Relaxed structures from a DFT study of rutile TiO2; (110) film strained 25% of the way to the lattice of RhO2

They can include metastable forms, forms that only their symmetry keeps from distorting, and reference structures, such as a clean host or a free molecule. Many lattices were held, and may come from another functional. Learned potentials proposed many of the starting structures, and made any amorphous part.

A crystal, started in the rutile structure (TiO2), relaxed in PBEsol while clamped as a (110) film:
{"group": "Cmm2", "cell": {"a": 6.451, "b": 6.473, "c": 2.974}, "sites": [["O", "4d", 0.1955, 0.5, 0.4819], ["O", "4e", 0, 0.1957, 0.9821], ["Ti", "2a", 0, 0, 0.5029], ["Ti", "2b", 0, 0.5, 0.9982]]}

A crystal, started in the rutile structure (TiO2), relaxed in PBEsol while clamped as a (110) film:
{"group": "Ima2", "cell": {"a": 6.451, "b": 6.477, "c": 11.897}, "sites": [["O", "4b", 0.25, 0.5541, 0.7478], ["O", "4b", 0.25, 0.5545, 0.4975], ["O", "4b", 0.25, 0.5547, 0.9979], ["O", "4b", 0.25, 0.5555, 0.2477], ["O", "8c", 0.0546, 0.25, 0.8728], ["O", "8c", 0.0546, 0.25, 0.6227], ["Ti", "4b", 0.25, 0.2379, 0.7478], ["Ti", "4b", 0.25, 0.2482, 0.4978], ["Ti", "4b", 0.25, 0.7399, 0.6226], ["Ti", "4b", 0.25, 0.7425, 0.8729]]}

A crystal, started in the rutile structure (TiO2), relaxed in r2SCAN+rVV10 while clamped as a (110) film:
{"group": "Ima2", "cell": {"a": 6.443, "b": 6.459, "c": 11.937}, "sites": [["O", "4b", 0.25, 0.5543, 0.7478], ["O", "4b", 0.25, 0.5544, 0.4977], ["O", "4b", 0.25, 0.5546, 0.9978], ["O", "4b", 0.25, 0.5546, 0.2478], ["O", "8c", 0.0545, 0.25, 0.8728], ["O", "8c", 0.0545, 0.25, 0.6228], ["Ti", "4b", 0.25, 0.2475, 0.7478], ["Ti", "4b", 0.25, 0.2486, 0.4978], ["Ti", "4b", 0.25, 0.7471, 0.6228], ["Ti", "4b", 0.25, 0.7492, 0.8728]]}

A crystal, started in the rutile structure (TiO2), relaxed in LDA while clamped as a (110) film:
{"group": "Cmmm", "cell": {"a": 6.393, "b": 6.411, "c": 2.955}, "sites": [["O", "4g", 0.1958, 0.5, 0], ["O", "4j", 0, 0.1958, 0.5], ["Ti", "2a", 0, 0, 0], ["Ti", "2c", 0, 0.5, 0.5]]}
